Relaxed structures from a DFT study of an O vacancy near the interface of Al2O3 on Ga-terminated GaAs(001)

They can include metastable forms and reference structures, such as a clean host or a free molecule. Learned potentials proposed many of the starting structures, and made any amorphous part.

A reaction's end (Al56As48Ga56H3O94, charge +1), relaxed in HSE06:
257
Lattice="11.3358 0 0 0 11.3358 0 -0.0466 0.1965 31.2178" pbc="T T T"
O 1.84 4.152 0.198
Ga 8.675 8.688 0.154
Ga 2.547 8.829 0.237
Ga 8.171 2.735 0.259
Ga 5.794 5.472 0.347
Ga 0.119 11.27 0.319
Ga 5.272 0.468 0.493
Ga 2.879 2.92 0.975
As 9.813 4.286 1.39
As 1.254 7.148 1.477
As 7.064 7.259 1.474
As 4.099 10.05 1.697
As 9.892 10.054 1.739
As 1.337 1.357 1.902
As 6.968 1.458 1.878
As 4.377 4.436 1.993
Ga 8.457 5.739 2.922
Ga 11.218 2.968 3.006
Ga 5.608 8.6 3.001
Ga 2.691 5.848 3.05
Ga 11.293 8.532 3.059
Ga 8.449 0.037 3.202
Ga 2.78 0.02 3.287
Ga 5.711 2.955 3.355
As 9.845 7.124 4.448
As 9.844 1.56 4.51
As 1.325 4.352 4.458
As 4.162 7.231 4.468
As 6.993 9.954 4.532
As 4.2 1.502 4.618
As 7.14 4.436 4.579
As 1.321 9.93 4.579
Ga 11.258 0.1 5.917
Ga 2.735 2.947 5.944
Ga 5.589 5.804 5.901
Ga 11.265 5.752 5.913
Ga 8.439 8.534 5.915
Ga 5.622 0.072 5.991
Ga 8.478 2.952 5.985
Ga 2.782 8.585 5.98
As 4.187 4.368 7.326
As 9.847 9.998 7.319
As 1.335 1.502 7.359
As 7.038 1.525 7.368
As 9.882 4.355 7.388
As 1.346 7.162 7.358
As 7.003 7.172 7.367
As 4.186 10.007 7.392
Ga 2.761 0.092 8.79
Ga 8.457 0.085 8.754
Ga 5.59 2.942 8.764
Ga 11.266 2.914 8.792
Ga 8.424 5.748 8.782
Ga 2.78 5.768 8.767
Ga 5.606 8.597 8.799
Ga 11.271 8.607 8.768
As 4.187 1.514 10.186
As 9.85 1.484 10.209
As 1.363 4.342 10.158
As 7.006 4.338 10.215
As 4.171 7.196 10.211
As 9.834 7.192 10.177
As 1.351 10.008 10.225
As 7.042 10.027 10.177
Ga 11.287 5.774 11.544
Ga 5.629 0.097 11.588
Ga 11.281 0.1 11.65
Ga 2.745 2.924 11.576
Ga 8.397 2.87 11.623
Ga 5.6 5.794 11.618
Ga 8.429 8.609 11.609
Ga 2.766 8.597 11.676
As 9.884 4.322 12.921
As 4.136 4.359 12.964
As 6.976 7.26 13.048
As 4.245 10.046 13.038
As 1.369 1.54 13.056
As 6.98 1.47 13.102
As 1.316 7.135 13.051
As 9.87 9.982 13.051
Ga 8.475 5.764 14.242
Ga 2.875 0.168 14.436
Ga 5.474 2.953 14.404
Ga 11.265 2.992 14.434
Ga 2.758 5.714 14.451
Ga 11.298 8.596 14.496
Ga 8.426 11.327 14.48
Ga 5.54 8.628 14.584
As 6.976 4.447 15.587
As 9.858 1.499 15.795
As 9.825 7.05 15.822
As 1.575 9.97 15.785
As 4 7.206 15.901
As 4.104 1.654 15.999
As 1.347 4.32 15.961
As 7.079 9.972 16.073
Ga 8.204 2.89 16.892
Ga 0.213 0.204 16.965
Ga 5.615 5.833 17.049
Ga 5.8 0.402 17.221
Ga 0.147 5.978 17.322
Ga 8.192 8.046 17.321
Ga 2.373 2.737 17.606
Ga 2.646 8.554 17.665
O 6.967 1.792 17.906
O 6.645 7.196 17.948
O 0.904 7.674 17.91
H 5.022 4.821 18.112
O 1.282 1.249 18.183
O 11.154 10.42 18.422
O 8.696 3.689 18.462
O 4.797 11.203 18.703
O 9.416 8.026 18.836
O 4.265 8.367 18.751
Al 11.097 8.712 18.783
O 11.25 5.088 18.934
O 2.818 3.898 19.023
O 2.289 9.994 19.228
Al 7.55 2.466 19.496
Al 5.821 7.612 19.538
Al 1.11 11.311 19.536
Al 10.028 3.875 19.676
Al 3.959 9.778 19.809
Al 5.235 0.793 20.091
O 6.373 3.804 20.096
Al 4.372 4.055 20.101
Al 1.387 4.741 20.122
O 6.94 0.756 20.321
O 9.137 2.308 20.31
O 0.345 3.152 20.337
O 4.915 6.128 20.318
O 1.88 6.595 20.316
O 7.352 6.91 20.387
Al 8.886 7.7 20.55
O 6.089 9.287 20.481
O 11.286 8.568 20.565
O 4.367 2.233 20.674
Al 7.23 5.21 20.822
O 10.921 11.289 20.764
O 9.028 4.889 20.861
O 1.88 0.886 21
Al 3.446 6.775 21.083
O 8.753 9.379 21.089
Al 7.388 10.539 21.198
O 4.318 11.034 21.193
Al 9.766 1.137 21.344
O 3.08 4.645 21.313
O 3.76 8.548 21.304
Al 0.509 7.029 21.37
O 0.279 5.258 21.635
Al 10.42 9.802 21.555
Al 0.913 2.204 21.656
Al 3.415 1.195 21.802
O 9.853 7.106 22.032
Al 5.165 9.293 22.136
O 8.605 0.251 22.228
Al 9.974 5.224 22.383
O 6.774 5.229 22.547
O 10.801 1.83 22.622
O 2.156 2.707 22.845
O 6.533 10.338 22.836
O 3.519 6.615 22.964
O 0.95 7.594 22.994
Al 2.975 4.413 23.054
O 6.021 7.904 23.053
O 6.71 2.121 23.269
O 9.036 3.822 23.308
Al 5.384 6.197 23.331
O 10.771 9.672 23.277
O 4.017 0.91 23.448
Al 7.253 3.807 23.515
O 4.629 4.405 23.621
H 4.037 9.702 23.64
Al 7.698 0.34 23.76
Al 10.568 7.569 23.8
Al 2.431 7.713 23.871
Al 9.856 2.426 23.993
O 10.603 5.784 24.023
Al 7.151 8.875 24.103
O 1.549 0.597 24.321
Al 5.383 1.634 24.282
Al 0.46 10.549 24.412
Al 3.149 10.977 24.445
Al 1.536 2.547 24.633
O 2.028 4.407 24.582
O 8.284 10.18 24.578
O 8.799 7.799 24.678
O 1.956 9.478 24.745
O 8.794 1.364 24.844
O 11.159 3.048 24.966
O 5.315 6.297 25.081
O 6.445 0.486 25.202
O 6.835 4.221 25.158
Al 5.037 4.463 25.408
Al 10.844 4.767 25.4
O 4.705 2.651 25.513
O 2.261 7.078 25.538
O 11.071 8.195 25.502
Al 9.53 9.372 25.498
O 6.119 8.964 25.623
O 10.74 10.715 25.807
O 4.008 11.407 25.942
Al 2.225 5.359 26.104
Al 1.347 8.445 26.22
O 9.377 5.125 26.328
Al 5.866 7.338 26.347
Al 7.826 1.129 26.42
O 2.038 2.29 26.379
Al 5.678 10.534 26.388
Al 8.956 7.085 26.517
Al 3.728 1.752 26.613
O 3.783 4.83 26.631
Al 7.611 4.555 26.733
O 0.59 5.155 26.753
O 7.34 6.514 26.834
O 7.923 2.76 27.028
O 8.919 8.9 27.081
Al 10.578 11.069 27.536
O 4.617 7.247 27.573
O 6.718 11.481 27.603
O 2.113 9.087 27.664
O 9.114 0.665 27.761
Al 0.86 2.296 27.786
O 6.038 4.531 27.773
O 4.841 9.85 27.848
O 0.715 0.555 28.029
O 10.665 3.145 28.002
O 9.972 6.907 27.977
Al 10.389 5.152 28.1
O 4.365 1.677 28.225
Al 4.48 5.549 28.243
Al 9.009 2.635 28.419
Al 3.739 8.552 28.36
O 11.043 9.679 28.494
O 8.59 4.505 28.709
Al 9.685 8.54 28.766
Al 4.821 11.312 28.792
O 2.902 5.477 28.926
Al 1.442 10.361 28.928
O 1.882 2.856 29.103
Al 7.7 11.438 29.218
Al 6.912 4.834 29.28
O 3.028 11.304 29.291
Al 3.142 1.728 29.539
O 0.063 5.316 29.592
Al 1.706 4.609 29.748
O 5.594 5.954 29.74
O 8.441 9.83 29.695
O 8.288 1.828 29.859
O 3.418 8.511 30.013
O 6.017 11.437 30.08
H 10.755 0.971 30.396
O 9.792 7.716 30.457
O 1.169 10.168 30.703
O 6.919 4.222 30.916
O 3.952 1.974 31.052
Ga 10.855 6.249 31.149

A reaction's end (Al56As48Ga56H3O94, charge +1), relaxed in HSE06:
257
Lattice="11.3358 0 0 0 11.3358 0 -0.0466 0.1965 31.2178" pbc="T T T"
O 1.773 4.105 0.227
Ga 8.668 8.689 0.158
Ga 2.563 8.82 0.241
Ga 8.166 2.736 0.262
Ga 5.799 5.483 0.338
Ga 0.126 11.254 0.324
Ga 5.263 0.469 0.494
Ga 2.868 2.906 0.978
As 9.812 4.286 1.391
As 1.254 7.144 1.477
As 7.064 7.26 1.483
As 4.098 10.052 1.709
As 9.89 10.05 1.743
As 1.337 1.338 1.916
As 6.963 1.457 1.879
As 4.372 4.435 1.974
Ga 8.458 5.737 2.921
Ga 11.219 2.964 2.999
Ga 2.69 5.842 3.043
Ga 5.608 8.6 3.003
Ga 11.294 8.528 3.057
Ga 8.447 0.037 3.201
Ga 5.704 2.959 3.345
Ga 2.783 11.348 3.301
As 9.847 7.12 4.45
As 9.845 1.558 4.51
As 1.327 4.347 4.456
As 4.162 7.225 4.466
As 6.995 9.952 4.535
As 4.202 1.504 4.621
As 7.138 4.433 4.576
As 1.319 9.921 4.585
Ga 11.258 0.097 5.915
Ga 2.736 2.946 5.943
Ga 11.268 5.748 5.909
Ga 5.59 5.801 5.898
Ga 8.442 8.532 5.913
Ga 5.625 0.071 5.989
Ga 8.477 2.95 5.98
Ga 2.784 8.576 5.98
As 4.189 4.365 7.327
As 9.85 9.995 7.321
As 1.337 1.498 7.358
As 7.041 1.522 7.369
As 9.883 4.351 7.386
As 1.348 7.156 7.36
As 7.006 7.169 7.366
As 4.189 10.003 7.389
Ga 2.764 0.087 8.785
Ga 8.461 0.082 8.752
Ga 5.594 2.939 8.761
Ga 11.268 2.911 8.787
Ga 8.428 5.746 8.778
Ga 2.784 5.764 8.766
Ga 5.61 8.596 8.794
Ga 11.276 8.603 8.765
As 4.192 1.507 10.184
As 9.854 1.482 10.209
As 1.366 4.337 10.157
As 7.011 4.335 10.215
As 4.176 7.194 10.208
As 9.839 7.188 10.177
As 1.357 10.004 10.225
As 7.047 10.024 10.176
Ga 11.291 5.77 11.541
Ga 5.636 0.093 11.585
Ga 11.287 0.099 11.645
Ga 2.749 2.917 11.57
Ga 8.402 2.868 11.621
Ga 5.607 5.794 11.612
Ga 8.436 8.608 11.606
Ga 2.773 8.593 11.672
As 9.89 4.318 12.923
As 4.144 4.353 12.954
As 1.324 7.13 13.048
As 6.983 7.259 13.047
As 4.254 10.041 13.039
As 9.877 9.982 13.049
As 1.375 1.536 13.057
As 6.988 1.465 13.102
Ga 8.481 5.764 14.24
Ga 2.885 0.165 14.431
Ga 5.483 2.954 14.394
Ga 11.271 2.986 14.433
Ga 2.764 5.701 14.439
Ga 11.31 8.596 14.486
Ga 8.435 11.326 14.48
Ga 5.55 8.624 14.584
As 6.985 4.444 15.586
As 9.869 1.493 15.804
As 9.835 7.057 15.815
As 1.586 9.966 15.782
As 4.013 7.183 15.888
As 4.11 1.661 15.991
As 1.35 4.32 15.961
As 7.091 9.969 16.079
Ga 8.221 2.896 16.893
Ga 0.225 0.193 16.971
Ga 5.629 5.824 17.054
Ga 5.833 0.433 17.192
Ga 0.146 5.984 17.311
Ga 8.219 8.043 17.33
Ga 2.365 2.729 17.599
Ga 2.665 8.531 17.629
O 6.981 1.8 17.906
O 6.67 7.188 17.945
O 0.926 7.666 17.922
H 5.019 4.814 18.121
O 1.29 1.243 18.182
O 11.188 10.409 18.434
O 8.675 3.701 18.472
O 4.31 8.406 18.673
O 4.836 11.26 18.693
O 9.449 8.02 18.849
Al 11.129 8.705 18.809
O 11.219 5.09 18.921
O 2.797 3.877 19.039
O 2.341 10.014 19.246
Al 7.544 2.473 19.497
Al 5.837 7.623 19.526
Al 1.122 11.306 19.544
Al 9.999 3.881 19.688
Al 4.08 9.859 19.66
Al 5.237 0.806 20.128
O 6.349 3.803 20.1
Al 4.374 3.975 20.081
Al 1.32 4.737 20.089
O 6.937 0.743 20.334
O 9.115 2.315 20.324
O 0.321 3.153 20.324
O 4.948 6.199 20.297
O 1.863 6.56 20.321
O 7.366 6.93 20.385
O 5.961 9.278 20.507
Al 8.907 7.691 20.557
O -0.007 8.591 20.593
O 4.347 2.217 20.69
Al 7.207 5.231 20.827
O 10.896 11.285 20.773
O 9.015 4.911 20.871
O 1.853 0.894 20.995
Al 3.433 6.561 21.095
O 8.728 9.367 21.095
O 3.627 8.512 21.214
Al 7.353 10.522 21.234
O 4.279 11.018 21.174
O 3.175 4.661 21.311
Al 9.74 1.131 21.353
Al 0.519 7.03 21.423
H 2.768 8.894 21.437
O 0.283 5.245 21.646
Al 10.402 9.804 21.583
Al 0.889 2.213 21.657
Al 3.372 1.193 21.83
O 9.906 7.121 22.026
O 8.587 0.235 22.239
Al 5.031 9.362 22.26
Al 9.971 5.236 22.401
O 6.76 5.242 22.548
O 10.77 1.855 22.614
O 2.175 2.722 22.803
O 6.481 10.362 22.847
O 3.537 6.575 22.942
O 1.045 7.647 23.01
O 5.982 7.924 23.046
Al 3.009 4.429 23.068
O 6.692 2.124 23.275
O 9.018 3.848 23.318
O 10.765 9.666 23.31
O 4.019 0.88 23.443
Al 5.38 6.206 23.352
Al 7.227 3.815 23.525
O 4.652 4.387 23.649
Al 7.68 0.352 23.775
Al 10.637 7.607 23.829
Al 2.595 7.901 23.876
Al 9.84 2.45 24.002
O 10.627 5.813 24.019
Al 7.137 8.857 24.114
O 1.522 0.638 24.272
Al 5.361 1.626 24.294
Al 3.133 10.868 24.401
Al 0.421 10.611 24.461
Al 1.536 2.539 24.62
O 2.039 4.401 24.568
O 8.258 10.179 24.563
O 8.778 7.803 24.673
O 8.782 1.378 24.847
O 11.162 3.072 24.949
O 1.834 9.586 24.942
O 5.319 6.296 25.098
O 6.44 0.495 25.214
O 6.835 4.22 25.173
Al 5.037 4.456 25.445
Al 10.862 4.789 25.396
O 4.688 2.644 25.529
O 2.291 7.133 25.514
Al 9.494 9.376 25.505
O 11.03 8.169 25.555
O 6.122 8.957 25.638
O 10.657 10.746 25.818
O 3.999 11.383 25.906
Al 2.237 5.41 26.049
O 9.392 5.13 26.324
Al 1.325 8.438 26.259
Al 7.805 1.135 26.431
O 2.023 2.275 26.372
Al 5.867 7.336 26.369
Al 5.653 10.528 26.385
Al 8.966 7.089 26.511
Al 3.704 1.71 26.597
O 3.763 4.855 26.645
Al 7.62 4.563 26.74
O 0.614 5.192 26.737
O 7.349 6.507 26.839
O 7.92 2.766 27.036
O 8.89 8.899 27.09
O 4.617 7.24 27.594
Al 10.551 11.074 27.55
O 6.701 11.476 27.608
O 2.087 9.027 27.746
O 9.092 0.675 27.785
Al 0.857 2.291 27.78
O 6.034 4.529 27.777
O 4.818 9.843 27.847
O 0.701 0.548 28.028
O 10.667 3.151 27.991
O 9.965 6.909 27.986
Al 10.397 5.16 28.095
O 4.342 1.652 28.212
Al 4.486 5.544 28.262
Al 9.01 2.638 28.423
Al 3.738 8.538 28.393
O 11.016 9.685 28.502
O 8.596 4.509 28.706
Al 9.665 8.538 28.769
Al 4.808 11.298 28.796
Al 1.421 10.349 28.933
O 2.964 5.43 29.038
O 1.868 2.843 29.107
Al 7.688 11.441 29.22
Al 6.923 4.84 29.28
O 3.012 11.289 29.304
Al 3.13 1.715 29.534
O 0.075 5.323 29.586
O 5.636 5.984 29.738
O 8.427 9.832 29.706
Al 1.703 4.585 29.774
O 8.287 1.835 29.869
O 3.497 8.497 30.063
O 6.007 11.44 30.084
H 10.77 0.96 30.401
O 9.781 7.714 30.462
O 1.164 10.14 30.709
O 6.919 4.223 30.916
O 3.941 1.969 31.049
Ga 10.852 6.249 31.143
